Relaxed point defects in LiMgCuSnS4 (I-4)

Each is one defect in a periodic cell, named by the atoms that it adds and removes. Nearby atoms may have rearranged, and its site needn't be the most stable one. Unless it was free, the lattice is the bulk crystal's, which may come from another functional.

One S vacancy (Cu6Li6Mg6S23Sn6, charge +2), loosely relaxed in r2SCAN:
47
Lattice="2.7554 -8.2661 -5.5979 2.7554 8.2661 -5.5979 8.2661 -2.7554 5.5979" pbc="T T T"
Cu 5.591 -2.887 -8.371
Cu 5.522 2.739 -8.392
S 7.032 -1.565 -7.066
S 4.186 1.384 -7.054
S 4.15 -4.079 -7.005
Mg 5.264 -0.43 -5.973
Mg 5.374 -5.572 -5.496
Li 8.384 -2.786 -5.494
Li 2.73 -2.726 -5.547
S 4.057 4.197 -4.394
S 6.934 -4.198 -4.198
S 9.657 -1.358 -4.168
S 4.015 -6.962 -4.104
S 12.473 -4.246 -4.115
S 4.103 -1.287 -4.1
Sn 5.587 -8.28 -2.847
Cu 8.256 -5.494 -2.782
Sn 5.547 -2.765 -2.827
Sn 11.026 -2.807 -2.81
Cu 2.689 0.082 -2.798
Cu 8.646 -0.354 -2.441
Sn 4.89 3.456 -2.321
S 4.121 -4.19 -1.48
S 1.411 -1.282 -1.466
S 4.022 1.399 -1.465
S 6.985 4.248 -1.512
S 9.647 -9.699 -1.436
S 6.938 -6.868 -1.44
S 9.597 -4.181 -1.428
S 6.904 -1.298 -1.446
S 9.631 1.36 -1.44
Li 5.656 -5.389 -0.168
Mg 2.84 -2.672 -0.09
Li 10.982 -0.087 -0.069
Li 5.535 0.107 -0.053
Mg 8.332 -8.256 -0.004
Mg 8.231 -2.752 0.013
Mg 8.24 2.734 0.004
Li 10.992 5.445 0.002
S 6.815 -4.137 1.446
S 4.262 -1.362 1.363
S 9.662 -1.374 1.411
S 9.734 -6.923 1.457
S 6.813 1.431 1.452
Cu 5.562 -2.673 2.749
Sn 8.303 -5.503 2.782
Sn 8.246 0.018 2.783

One S vacancy (Cu6Li6Mg6S23Sn6, charge -2), relaxed in r2SCAN:
47
Lattice="2.7554 -8.2661 -5.5979 2.7554 8.2661 -5.5979 8.2661 -2.7554 5.5979" pbc="T T T"
Cu 5.491 2.666 -8.466
Cu 5.477 -2.68 -8.303
S 3.811 1.5 -7.247
S 4.111 -4.021 -6.96
S 6.749 -1.199 -7.004
S 6.476 3.01 -6.396
Mg 5.586 0.669 -5.799
Li 8.063 -2.773 -5.693
Li 2.882 -2.46 -5.559
Mg 5.559 5.114 -5.57
Mg 5.552 -5.427 -5.546
S 4.319 -0.911 -4.377
S 9.521 -1.353 -4.333
S 4.092 -6.901 -4.213
S 12.392 -4.186 -4.178
S 6.825 -4.021 -4.085
S 3.989 4.182 -3.987
Sn 5.636 2.468 -2.989
Sn 5.525 -8.345 -2.881
Cu 8.153 -5.455 -2.871
Sn 10.839 -2.836 -2.902
Cu 2.914 0.056 -2.804
Cu 8.221 5.439 -2.755
Sn 5.194 -2.61 -2.657
Cu 8.655 -0.278 -2.563
S 9.688 -9.766 -1.465
S 7.034 -6.983 -1.53
S 1.652 -1.459 -1.453
S 9.605 1.429 -1.498
S 6.796 4.184 -1.455
S 9.506 -4.213 -1.44
S 6.989 -1.193 -1.425
S 4.089 1.371 -1.31
Li 5.86 -5.527 -0.118
Li 0.114 -0.118 -0.055
Mg 8.166 2.811 -0.065
Mg 8.398 -8.323 -0.008
Mg 8.265 -2.643 -0.012
Li 5.503 0.008 0.005
Li 10.972 0.105 0.067
S 9.826 -6.872 1.383
S 4.186 -1.529 1.375
S 6.913 -4.097 1.456
S 9.71 -1.382 1.498
S 6.828 1.432 1.452
Sn 8.397 -5.495 2.79
Sn 8.285 0.053 2.818

One S vacancy (Cu6Li6Mg6S23Sn6, charge +1, atomic moments summing to 0.7 μB), relaxed in r2SCAN:
47
Lattice="2.7554 -8.2661 -5.5979 2.7554 8.2661 -5.5979 8.2661 -2.7554 5.5979" pbc="T T T"
Cu 5.566 -2.813 -8.4
Cu 5.516 2.749 -8.388
S 7.029 -1.494 -7.054
S 4.161 1.404 -7.058
S 4.169 -4.092 -7.017
Mg 5.241 -0.405 -5.973
Mg 5.44 -5.632 -5.559
Li 8.409 -2.81 -5.536
S 4.072 4.183 -4.355
S 6.936 -4.204 -4.189
S 9.623 -1.338 -4.188
S 4.026 -6.928 -4.114
S 12.471 -4.203 -4.125
S 4.088 -1.322 -4.126
Sn 5.587 -8.26 -2.852
Cu 8.278 -5.492 -2.791
Sn 5.537 -2.78 -2.835
Sn 11.014 -2.778 -2.839
Cu 2.688 0.052 -2.808
Cu 8.63 -0.365 -2.441
Sn 4.774 3.566 -2.109
S 9.654 -9.695 -1.456
S 4.104 -4.178 -1.467
S 1.399 -1.307 -1.476
S 4.053 1.277 -1.464
S 7.064 4.242 -1.492
S 6.945 -6.846 -1.441
S 9.623 -4.177 -1.438
S 6.901 -1.327 -1.441
S 9.621 1.334 -1.433
Li 5.63 -5.393 -0.159
Mg 8.327 -8.265 -0.026
Li 11.004 -5.516 0.029
Mg 8.25 -2.763 0.01
Mg 2.794 -2.692 -0.04
Li 11.007 -0.043 -0.023
Li 5.53 0.085 -0.047
Mg 8.251 2.76 -0.009
Li 11.008 5.462 -0.012
S 9.716 -6.932 1.447
S 6.827 -4.145 1.424
S 4.256 -1.368 1.379
S 9.669 -1.383 1.406
S 6.832 1.43 1.437
Cu 5.573 -2.693 2.745
Sn 8.283 -5.522 2.789
Sn 8.263 0.024 2.779

One S vacancy (Cu6Li6Mg6S23Sn6, charge -1, atomic moments summing to 0.8 μB), loosely relaxed in r2SCAN:
47
Lattice="2.7554 -8.2661 -5.5979 2.7554 8.2661 -5.5979 8.2661 -2.7554 5.5979" pbc="T T T"
Cu 5.51 2.72 -8.396
Cu 5.44 -2.643 -8.284
S 3.847 1.496 -7.198
S 4.1 -4.017 -6.96
S 6.754 -1.186 -6.988
S 6.519 3.117 -6.357
Mg 5.607 0.65 -5.753
Li 8.105 -2.773 -5.74
Mg 5.552 -5.436 -5.584
Li 2.852 -2.497 -5.558
Mg 5.505 5.182 -5.515
S 9.53 -1.368 -4.323
S 4.301 -0.981 -4.334
S 4.114 -6.85 -4.171
S 12.392 -4.172 -4.191
S 6.893 -4.061 -4.127
S 3.924 4.211 -3.986
Sn 5.564 2.518 -3.041
Sn 5.532 -8.328 -2.866
Cu 8.193 -5.482 -2.883
Sn 10.87 -2.827 -2.89
Sn 5.296 -2.683 -2.758
Cu 2.885 0.016 -2.793
Cu 8.235 5.46 -2.763
Cu 8.608 -0.335 -2.557
S 9.692 -9.766 -1.464
S 7.051 -6.975 -1.528
S 9.572 1.387 -1.504
S 6.8 4.16 -1.519
S 9.517 -4.204 -1.448
S 1.618 -1.463 -1.447
S 6.935 -1.242 -1.422
S 4.078 1.363 -1.362
Li 5.92 -5.47 -0.157
Mg 8.162 2.811 -0.079
Mg 8.399 -8.328 -0.009
Mg 8.274 -2.662 0.005
Li 0.119 -0.078 -0.031
Li 5.477 0.017 -0.001
Li 10.946 0.106 0.061
S 9.817 -6.884 1.403
S 4.18 -1.509 1.383
S 6.838 1.412 1.429
S 6.92 -4.1 1.471
S 9.714 -1.385 1.491
Sn 8.371 -5.519 2.799
Sn 8.286 0.045 2.816

One Mg vacancy (Cu6Li6Mg5S24Sn6, charge -2), relaxed in r2SCAN:
47
Lattice="2.7554 -8.2661 -5.5979 2.7554 8.2661 -5.5979 8.2661 -2.7554 5.5979" pbc="T T T"
Li 5.509 0.003 -11.186
Cu 5.584 -2.708 -8.371
Sn 8.188 -0.057 -8.356
Cu 5.47 2.725 -8.371
S 4.176 -4.069 -7.054
S 6.788 -1.353 -6.994
S 4.227 1.383 -7.003
Mg 5.537 -5.489 -5.594
Li 2.814 -2.676 -5.569
Li 8.197 -2.692 -5.636
Mg 10.991 0.009 -5.601
Li 2.826 2.696 -5.626
Li 8.217 2.685 -5.582
Mg 5.514 5.474 -5.591
S 4.1 -6.851 -4.183
S 12.444 -4.155 -4.165
S 4.154 -1.278 -4.205
S 9.593 -1.348 -4.158
S 6.898 1.286 -4.196
S 6.934 -4.132 -4.147
S 4.091 4.14 -4.147
Sn 5.576 2.69 -2.858
Cu 8.262 -5.493 -2.802
Sn 5.449 -2.69 -2.844
Sn 11.09 -2.681 -2.759
Cu 2.813 -0.064 -2.814
Cu 8.237 0.046 -2.818
Sn 11.023 2.74 -2.796
Cu 8.235 5.502 -2.799
S 6.912 -6.848 -1.475
S 4.107 -4.191 -1.451
S 9.635 -4.172 -1.461
S 9.605 -9.688 -1.45
S 1.408 -1.338 -1.434
S 6.923 -1.34 -1.426
S 4.11 1.344 -1.435
S 9.622 1.323 -1.42
S 6.89 4.191 -1.425
Mg 8.27 -2.776 -0.014
Li 5.507 -0.004 -0.016
Mg 8.264 2.784 -0.003
S 9.695 -6.902 1.415
S 6.832 -4.12 1.441
S 4.171 -1.398 1.424
S 6.845 1.406 1.433
S 9.694 -1.429 1.454
Sn 8.282 0.004 2.796

One Sn vacancy (Cu6Li6Mg6S24Sn5, charge -4), relaxed in r2SCAN:
47
Lattice="2.7554 -8.2661 -5.5979 2.7554 8.2661 -5.5979 8.2661 -2.7554 5.5979" pbc="T T T"
Cu 5.626 -2.839 -8.439
Sn 8.261 -0.046 -8.407
Cu 5.469 2.74 -8.372
S 4.205 -4.048 -6.996
S 6.836 -1.425 -7.04
S 4.129 1.398 -7.018
Mg 5.607 -5.614 -5.686
Li 8.32 -2.742 -5.621
Mg 10.964 -0.055 -5.614
Li 8.224 2.691 -5.571
Li 2.78 2.837 -5.565
Mg 5.614 0.088 -5.519
Mg 5.402 5.478 -5.52
S 6.918 -4.146 -4.165
S 4.076 -1.356 -4.207
S 6.982 1.38 -4.217
S 4.035 4.157 -4.239
S 4.079 -6.842 -4.137
S 12.516 -4.207 -4.115
S 9.551 -1.3 -4.08
Sn 11.051 -2.757 -2.872
Cu 8.291 -5.503 -2.838
Sn 5.474 -2.747 -2.81
Cu 2.818 0.066 -2.766
Cu 8.124 0.073 -2.837
Sn 10.949 2.72 -2.744
Cu 8.227 5.448 -2.724
S 9.646 -9.672 -1.464
S 6.946 -6.84 -1.49
S 9.629 -4.173 -1.453
S 1.426 -1.323 -1.531
S 4.071 -4.164 -1.443
S 6.9 -1.358 -1.43
S 4.107 1.259 -1.407
S 9.535 1.274 -1.431
S 6.954 4.299 -1.311
Mg 8.234 2.86 -0.066
Li 11.004 -5.533 0.006
Mg 8.264 -2.762 0.007
Li 0.028 -0.029 -0.019
Li 5.438 0.04 -0.041
S 9.636 -6.944 1.431
S 6.84 -4.107 1.43
S 4.206 -1.427 1.449
S 9.691 -1.402 1.416
S 6.883 1.411 1.423
Sn 8.33 0.043 2.809

One interstitial S atom (Cu6Li6Mg6S25Sn6, charge -2), loosely relaxed in r2SCAN:
49
Lattice="2.7554 -8.2661 -5.5979 2.7554 8.2661 -5.5979 8.2661 -2.7554 5.5979" pbc="T T T"
Sn 8.303 -0.141 -8.27
Cu 5.485 2.639 -8.346
Cu 5.707 -3.121 -7.907
S 4.149 1.234 -7.073
S 6.924 -1.56 -6.872
S 4.282 -4.392 -6.564
Mg 5.481 -0.101 -5.567
Li 8.301 2.647 -5.627
Mg 5.412 5.449 -5.606
Li 2.764 -2.892 -5.549
Mg 11.106 -0.495 -5.518
Li 8.358 -2.831 -5.447
Mg 5.77 -5.734 -5.348
S 11.963 -2.882 -5.139
S 6.923 1.283 -4.167
S 4.053 4.062 -4.154
S 4.017 -1.393 -4.125
S 4.17 -6.981 -4.025
S 6.987 -4.179 -3.961
S 9.403 -1.338 -3.905
S 12.141 -5.433 -3.515
Sn 11.017 -2.976 -2.912
Cu 2.636 0.074 -2.888
Sn 10.984 2.652 -2.865
Sn 5.443 -2.79 -2.75
Sn 5.513 2.707 -2.825
Cu 8.276 -5.655 -2.65
Cu 8.126 0.013 -2.641
S 6.89 4.257 -1.607
S 1.403 -1.401 -1.546
S 4.089 1.245 -1.518
S 4.057 -4.264 -1.398
S 9.538 1.389 -1.411
S 7.004 -7.062 -1.297
S 9.589 -4.262 -1.339
S 6.803 -1.37 -1.34
Li 0.278 0.42 -0.444
Li 11.034 -0.045 -0.14
Mg 8.3 -2.719 0.038
Li 5.389 -0.048 -0.026
Mg 8.263 3.012 -0.037
S 6.538 1.554 1.148
S 9.652 -7.087 1.444
S 6.849 -4.158 1.379
S 4.1 -1.46 1.378
S 9.686 -1.246 1.362
Sn 8.382 0.549 2.573
Cu 5.611 -2.656 2.679
S 7.001 -1.123 3.732

One interstitial S atom (Cu6Li6Mg6S25Sn6, charge -1, atomic moments summing to 0.7 μB), relaxed in r2SCAN:
49
Lattice="2.7554 -8.2661 -5.5979 2.7554 8.2661 -5.5979 8.2661 -2.7554 5.5979" pbc="T T T"
Cu 5.495 2.664 -8.371
Sn 8.315 -0.114 -8.314
Cu 5.762 -3.095 -7.978
S 4.17 1.26 -7.083
S 6.971 -1.532 -6.887
S 4.246 -4.267 -6.682
Mg 5.493 -0.103 -5.585
Li 8.298 2.665 -5.616
Mg 5.454 5.438 -5.603
Li 8.393 -2.835 -5.473
Mg 11.065 -0.362 -5.53
Mg 5.682 -5.694 -5.42
S 11.909 -3.059 -5.131
S 6.925 1.279 -4.181
S 4.059 4.054 -4.171
S 4.14 -6.975 -4.066
S 4.03 -1.386 -4.135
S 6.958 -4.173 -4.044
S 9.428 -1.311 -3.954
S 12.233 -5.223 -3.482
Sn 10.988 -2.914 -2.864
Cu 2.666 0.049 -2.864
Sn 5.456 -2.785 -2.761
Sn 5.507 2.682 -2.841
Sn 10.99 2.659 -2.834
Cu 8.239 -5.591 -2.696
Cu 8.142 0.021 -2.673
S 9.742 -9.469 -1.738
S 6.877 4.185 -1.581
S 1.427 -1.413 -1.525
S 4.091 1.252 -1.488
S 4.08 -4.266 -1.417
S 9.543 -4.226 -1.355
S 6.823 -1.357 -1.366
S 9.564 1.344 -1.398
S 6.983 -7.005 -1.342
Li 0.237 0.273 -0.349
Li 11.04 -0.068 -0.116
Li 5.411 -0.059 -0.016
Mg 8.239 2.889 -0.031
Li 10.973 -5.58 0.053
Mg 8.258 -2.72 0.058
S 6.609 1.499 1.247
S 9.659 -7.056 1.443
S 6.84 -4.163 1.417
S 4.137 -1.473 1.402
S 9.688 -1.281 1.396
Sn 8.348 0.412 2.624
Cu 5.589 -2.702 2.736

One interstitial Sn atom (Cu6Li6Mg6S24Sn7, charge +4), loosely relaxed in r2SCAN:
49
Lattice="2.7554 -8.2661 -5.5979 2.7554 8.2661 -5.5979 8.2661 -2.7554 5.5979" pbc="T T T"
Li 5.477 -0.012 -11.069
Cu 5.402 -2.775 -8.439
Sn 8.242 0.006 -8.398
Cu 5.64 2.628 -8.351
S 6.792 -1.501 -7.134
S 4.176 -4.152 -6.98
S 4.242 1.264 -7.03
Li 3.645 3.438 -6.949
Li 8.151 -2.721 -5.568
Mg 5.626 -5.527 -5.532
Mg 5.554 -0.122 -5.544
Li 2.744 -2.856 -5.434
Mg 10.862 0.014 -5.396
S 4.165 4.152 -4.397
S 4.103 -6.864 -4.2
S 12.332 -4.207 -4.207
S 7.023 1.316 -4.189
S 7.03 -4.206 -4.086
S 4.104 -1.426 -4.12
S 9.52 -1.444 -4.024
Sn 5.513 2.643 -2.888
Sn 5.547 -2.822 -2.771
Cu 2.829 -0.034 -2.785
Cu 8.156 5.56 -2.806
Cu 8.364 -5.598 -2.744
Sn 10.966 -2.825 -2.682
Cu 8.197 -0.039 -2.747
S 6.675 4.299 -1.597
S 4.139 1.315 -1.459
S 6.933 -6.877 -1.431
S 4.077 -4.197 -1.418
S 6.865 -1.321 -1.394
S 1.358 -1.172 -1.444
S 9.457 1.456 -1.448
S 9.629 -4.276 -1.302
S 9.367 -9.853 -1.192
Mg 2.902 -2.531 -0.121
Mg 7.93 3.02 -0.085
Li 5.535 -5.484 -0.048
Mg 8.266 -2.717 -0.043
Li 5.57 0.069 0.029
Sn 9.937 1.047 1.028
S 6.741 -3.96 1.414
S 4.225 -1.289 1.429
S 9.64 -1.379 1.647
S 7.027 1.322 1.569
S 9.592 -6.967 1.68
Sn 8.241 -5.254 2.708
Sn 8.066 -0.183 3.227

One interstitial Sn atom (Cu6Li6Mg6S24Sn7, charge +2), loosely relaxed in r2SCAN:
49
Lattice="2.7554 -8.2661 -5.5979 2.7554 8.2661 -5.5979 8.2661 -2.7554 5.5979" pbc="T T T"
Cu 5.534 -2.599 -8.437
Sn 8.12 0.197 -8.337
Cu 5.543 2.782 -8.24
S 6.858 -1.35 -7.029
S 4.145 1.476 -6.98
S 4.309 -3.855 -6.947
Li 8.184 2.623 -5.71
Li 2.791 -8.244 -5.571
Li 8.264 -2.625 -5.581
Mg 5.48 0.022 -5.567
Mg 5.442 5.522 -5.642
Mg 5.518 -5.418 -5.505
Li 2.755 -2.679 -5.544
S 12.436 -4.09 -4.204
S 3.99 4.242 -4.2
S 3.992 -6.732 -4.148
S 7 -4.085 -4.145
S 4.084 -1.322 -4.116
S 9.588 -1.281 -4.148
S 6.889 1.404 -4.108
Cu 8.299 3.918 -3.003
Sn 5.321 2.768 -2.856
Cu 8.317 -5.443 -2.824
Sn 5.529 -2.725 -2.789
Sn 11.055 -2.681 -2.814
Cu 2.738 -0.004 -2.804
Cu 8.242 0.024 -2.791
Sn 11.212 2.576 -2.714
S 6.952 -6.78 -1.499
S 9.681 -4.155 -1.471
S 1.375 -1.29 -1.46
S 6.819 4.171 -1.473
S 4.146 -4.129 -1.372
S 6.91 -1.276 -1.418
S 9.576 1.347 -1.434
S 3.972 1.399 -1.448
S 9.785 -9.431 -1.304
Li 5.495 0.21 -0.17
Mg 8.385 -2.69 -0.093
Li 10.966 0.009 0.007
Mg 8.243 2.788 0.031
Mg 8.221 -8.134 0.068
S 7.148 -4.544 1.164
S 3.887 -1.05 1.222
S 9.84 -6.983 1.462
S 9.687 -1.365 1.512
S 6.868 1.398 1.497
Sn 6.194 -1.828 1.924
Sn 8.501 0.245 2.891

One interstitial Sn atom (Cu6Li6Mg6S24Sn7, charge +3, atomic moments summing to 0.8 μB), loosely relaxed in r2SCAN:
49
Lattice="2.7554 -8.2661 -5.5979 2.7554 8.2661 -5.5979 8.2661 -2.7554 5.5979" pbc="T T T"
Li 5.47 -0.012 -11.091
Cu 5.432 -2.733 -8.375
Sn 8.244 0.018 -8.358
Cu 5.617 2.627 -8.358
S 6.821 -1.476 -7.064
S 4.146 -4.163 -7.008
S 4.197 1.318 -7.007
Li 3.706 3.535 -6.94
Mg 5.574 -5.532 -5.552
Li 8.194 -2.753 -5.575
Li 2.742 -2.842 -5.499
Mg 5.521 -0.086 -5.546
Mg 10.885 0.023 -5.429
S 4.288 4.19 -4.281
S 4.097 -6.883 -4.183
S 12.366 -4.173 -4.162
S 7.004 1.315 -4.192
S 6.986 -4.195 -4.115
S 4.07 -1.408 -4.136
S 9.529 -1.43 -4.066
Sn 5.528 -2.799 -2.801
Cu 8.221 -0.039 -2.786
Sn 5.566 2.632 -2.812
Cu 8.173 5.541 -2.767
Cu 8.281 -5.56 -2.738
Sn 10.97 -2.802 -2.713
Cu 2.787 -0.087 -2.743
S 4.105 1.305 -1.459
S 9.533 1.445 -1.545
S 6.783 4.223 -1.496
S 6.892 -6.838 -1.385
S 4.07 -4.182 -1.441
S 1.327 -1.263 -1.411
S 6.857 -1.302 -1.425
S 9.611 -4.249 -1.342
S 9.402 -9.816 -1.217
Mg 8.248 -2.712 -0.07
Mg 2.929 -2.54 -0.092
Li 5.487 -5.47 -0.027
Li 5.517 0.041 0.019
Mg 8.048 2.884 -0.006
Sn 10.108 0.951 1.033
S 6.724 -3.948 1.385
S 4.22 -1.303 1.481
S 6.85 1.34 1.541
S 9.623 -6.942 1.612
S 9.596 -1.488 1.661
Sn 8.212 -5.277 2.661
Sn 8.015 -0.128 3.101

One interstitial Sn atom (Cu6Li6Mg6S24Sn7, charge +1, atomic moments summing to 0.7 μB), loosely relaxed in r2SCAN:
49
Lattice="2.7554 -8.2661 -5.5979 2.7554 8.2661 -5.5979 8.2661 -2.7554 5.5979" pbc="T T T"
Cu 5.497 -2.646 -8.408
Cu 5.568 2.787 -8.243
S 4.198 -3.962 -7.057
S 6.846 -1.355 -7.038
S 4.16 1.474 -7.004
Li 8.18 2.615 -5.707
Li 2.811 -8.24 -5.559
Mg 5.473 -5.41 -5.573
Li 2.765 -2.717 -5.6
Li 8.262 -2.635 -5.595
Mg 5.46 0.008 -5.571
Mg 10.949 0.159 -5.5
S 6.963 -4.083 -4.182
S 12.46 -4.07 -4.188
S 4.012 4.247 -4.195
S 4.007 -6.731 -4.15
S 4.066 -1.345 -4.127
S 9.559 -1.276 -4.133
S 6.873 1.382 -4.109
Cu 8.29 3.95 -3.06
Sn 5.381 -8.081 -2.754
Cu 8.28 -5.369 -2.811
Sn 5.532 -2.72 -2.793
Sn 11.04 -2.681 -2.815
Cu 2.781 -0.025 -2.763
Cu 8.214 0.021 -2.754
Sn 5.317 2.752 -2.841
Sn 11.216 2.575 -2.707
S 6.946 -6.77 -1.509
S 9.664 -4.127 -1.452
S 6.809 4.181 -1.512
S 4.152 -4.128 -1.368
S 1.392 -1.302 -1.438
S 6.9 -1.297 -1.385
S 9.584 1.344 -1.42
S 4.011 1.366 -1.409
S 9.756 -9.436 -1.158
Li 5.585 0.25 -0.107
Mg 2.734 -2.727 -0.009
Mg 8.393 -2.67 -0.019
Li 11.008 0.016 -0.006
Mg 8.27 2.866 -0.014
S 7.185 -4.601 1.148
S 3.929 -1.011 1.22
S 6.822 1.617 1.418
S 9.85 -6.984 1.473
S 9.847 -1.414 1.467
Sn 6.193 -1.86 2.087
Sn 8.344 0.134 2.712

S in place of one Li atom (Cu6Li5Mg6S25Sn6, charge +1), loosely relaxed in r2SCAN:
48
Lattice="2.7554 -8.2661 -5.5979 2.7554 8.2661 -5.5979 8.2661 -2.7554 5.5979" pbc="T T T"
Sn 8.253 0.018 -8.327
Cu 5.531 2.735 -8.337
Cu 5.567 -2.764 -8.222
S 4.18 1.445 -6.966
S 4.212 -4.097 -6.914
S 6.918 -1.438 -6.925
Li 2.744 -2.766 -5.562
Mg 11.079 -0.17 -5.585
Li 2.803 2.82 -5.624
Mg 5.41 5.601 -5.567
Mg 5.534 -5.561 -5.465
Li 8.278 -2.799 -5.514
Mg 5.516 -0.005 -5.549
S 4.09 -6.867 -4.05
S 6.941 -4.163 -4.059
S 4.063 -1.355 -4.132
S 9.624 -1.4 -4.104
S 6.95 1.37 -4.146
S 4.05 4.209 -4.121
S 12.427 -4.253 -3.925
Sn 10.877 2.618 -3.028
Cu 8.075 5.432 -3.022
Cu 2.843 0.124 -2.852
Cu 8.272 0 -2.797
Sn 5.517 2.784 -2.808
Cu 8.293 -5.513 -2.738
Sn 11.023 -2.764 -2.67
Sn 5.501 -2.732 -2.749
S 1.308 -1.235 -1.737
S 7.029 -6.93 -1.389
S 4.001 -4.087 -1.407
S 6.91 -1.276 -1.429
S 9.605 1.345 -1.444
S 4.125 1.369 -1.416
S 6.916 4.221 -1.446
S 9.592 -4.191 -1.346
S 10.666 5.154 -0.702
Li 5.448 -5.562 -0.131
Mg 8.239 -2.711 -0.004
Li 5.544 0.057 0.012
Mg 8.323 2.854 0.007
S 6.75 -4.137 1.298
S 9.725 -7.018 1.408
S 9.74 -1.353 1.376
S 4.116 -1.318 1.371
S 6.873 1.461 1.457
Sn 8.425 0.134 2.729
S 6.836 -1.551 3.813

S in place of one Li atom (Cu6Li5Mg6S25Sn6, charge +3), loosely relaxed in r2SCAN:
48
Lattice="2.7554 -8.2661 -5.5979 2.7554 8.2661 -5.5979 8.2661 -2.7554 5.5979" pbc="T T T"
Cu 5.517 -2.772 -8.376
Cu 5.5 2.761 -8.39
Sn 8.298 -0.105 -8.305
S 4.143 -4.06 -7.049
S 6.833 -1.468 -6.986
S 4.182 1.446 -7.019
Mg 5.526 -5.494 -5.654
Li 8.236 -2.815 -5.555
S 13.722 -2.743 -5.594
Mg 10.98 0.015 -5.552
Li 8.244 2.735 -5.625
Li 2.788 2.776 -5.602
Mg 5.541 5.481 -5.562
Mg 5.5 0.008 -5.545
S 9.558 -1.361 -4.167
S 6.956 1.357 -4.15
S 4.084 4.165 -4.155
S 4.031 -6.86 -4.097
S 6.894 -4.211 -4.135
S 12.487 -4.181 -4.08
S 4.056 -1.378 -4.148
Sn 10.944 2.716 -2.863
Cu 8.261 -5.502 -2.798
Sn 5.513 -2.758 -2.788
Cu 2.808 0.004 -2.818
Cu 8.251 -0.003 -2.789
Sn 5.528 2.757 -2.806
Cu 8.247 5.492 -2.82
Sn 10.958 -2.662 -2.723
S 9.601 -9.736 -1.51
S 6.933 -6.843 -1.472
S 4.079 -4.199 -1.462
S 9.62 -4.207 -1.467
S 1.463 -1.272 -1.527
S 6.912 -1.325 -1.441
S 4.123 1.329 -1.438
S 9.625 1.307 -1.44
S 6.905 4.206 -1.426
Mg 8.249 2.738 -0.055
Li 11.003 -5.497 -0.005
Mg 8.267 -2.762 -0.036
Li 5.54 0.024 -0.015
S 9.694 -6.907 1.431
S 6.814 -4.095 1.407
S 4.216 -1.388 1.438
S 9.739 -1.426 1.395
S 6.843 1.43 1.454
Sn 8.362 0.043 2.687

S in place of one Li atom (Cu6Li5Mg6S25Sn6, charge -1), loosely relaxed in r2SCAN:
48
Lattice="2.7554 -8.2661 -5.5979 2.7554 8.2661 -5.5979 8.2661 -2.7554 5.5979" pbc="T T T"
Cu 5.569 2.702 -8.383
Cu 5.653 -2.822 -8.169
S 4.182 1.456 -6.962
S 4.213 -4.155 -6.949
S 6.984 -1.439 -6.91
S 12.473 -2.435 -5.872
Li 8.287 2.666 -5.661
Li 2.751 -2.83 -5.58
Mg 5.538 -0.011 -5.579
Mg 5.497 -5.643 -5.506
Li 8.313 -2.82 -5.49
Mg 11.1 -0.32 -5.516
S 4.123 -1.412 -4.182
S 4.086 -6.977 -4.089
S 6.947 -4.245 -4.099
S 6.94 1.35 -4.134
S 4.066 4.193 -4.147
S 9.518 -1.378 -3.988
S 12.539 -4.211 -3.81
Cu 2.8 -0.043 -2.852
Sn 5.567 -8.272 -2.759
Cu 8.33 -5.59 -2.765
Sn 5.528 -2.793 -2.771
Sn 5.49 2.762 -2.81
Sn 11.019 -2.764 -2.673
Cu 8.239 0.058 -2.695
S 1.403 -1.329 -1.556
S 4.106 1.308 -1.464
S 6.886 4.259 -1.535
S 7.033 -6.949 -1.361
S 4.107 -4.208 -1.418
S 6.891 -1.324 -1.399
S 9.612 1.437 -1.423
S 9.599 -4.22 -1.349
Mg 2.676 -2.734 -0.084
Mg 8.502 3.161 -0.065
Mg 8.269 -2.738 0.021
Li 5.579 0.113 0.014
Li 11.025 0.075 -0.039
S 6.853 -4.196 1.327
S 4.109 -1.338 1.268
S 6.998 1.595 1.314
S 9.713 -7.038 1.414
S 9.785 -1.391 1.37
Cu 5.326 -2.891 2.419
Sn 8.317 -5.546 2.725
Sn 8.386 0.116 2.655
S 6.572 -1.27 3.574

S in place of one Li atom (Cu6Li5Mg6S25Sn6, charge -3), loosely relaxed in r2SCAN:
48
Lattice="2.7554 -8.2661 -5.5979 2.7554 8.2661 -5.5979 8.2661 -2.7554 5.5979" pbc="T T T"
Cu 5.768 -3.1 -8.095
S 4.206 1.308 -7.218
S 6.966 -1.475 -7.022
S 4.506 -4.252 -6.563
Mg 5.512 -0.047 -5.695
Li 2.892 -2.796 -5.635
Li 8.348 -2.82 -5.604
Mg 11.035 -0.091 -5.498
Mg 5.965 -5.676 -5.384
S 12.361 -3.148 -5.345
S 6.971 1.323 -4.282
S 4.106 4.106 -4.281
S 4.025 -1.25 -4.198
S 4.263 -6.875 -4.123
S 9.539 -1.372 -4.097
S 7.039 -4.016 -3.97
S 12.104 -5.294 -3.54
Sn 11.154 -2.976 -3.072
Cu 2.533 0.145 -2.976
Sn 5.513 2.71 -2.911
Cu 2.855 -5.544 -2.826
Sn 5.461 -2.643 -2.836
Cu 8.24 0.015 -2.812
Sn 5.602 -8.251 -2.747
Cu 8.373 -5.458 -2.657
S 4.068 1.255 -1.662
S 6.885 4.258 -1.704
S 1.416 -1.261 -1.526
S 9.592 1.406 -1.518
S 7.039 -6.85 -1.367
S 4.1 -4.115 -1.448
S 9.69 -4.115 -1.366
S 6.876 -1.259 -1.429
S 9.613 -9.807 -1.276
Li 11.006 -0.056 -0.168
Li 5.567 -5.46 -0.054
Li 5.441 0.073 -0.122
Mg 8.22 2.949 -0.124
Mg 2.717 -2.667 -0.043
Mg 8.338 -2.623 -0.004
S 6.349 1.835 0.985
S 9.74 -6.921 1.43
S 6.892 -4.05 1.374
S 4.212 -1.352 1.372
S 9.586 -1.131 1.374
Cu 5.591 -2.605 2.723
Sn 8.31 -5.463 2.754
Sn 8.162 0.56 2.841
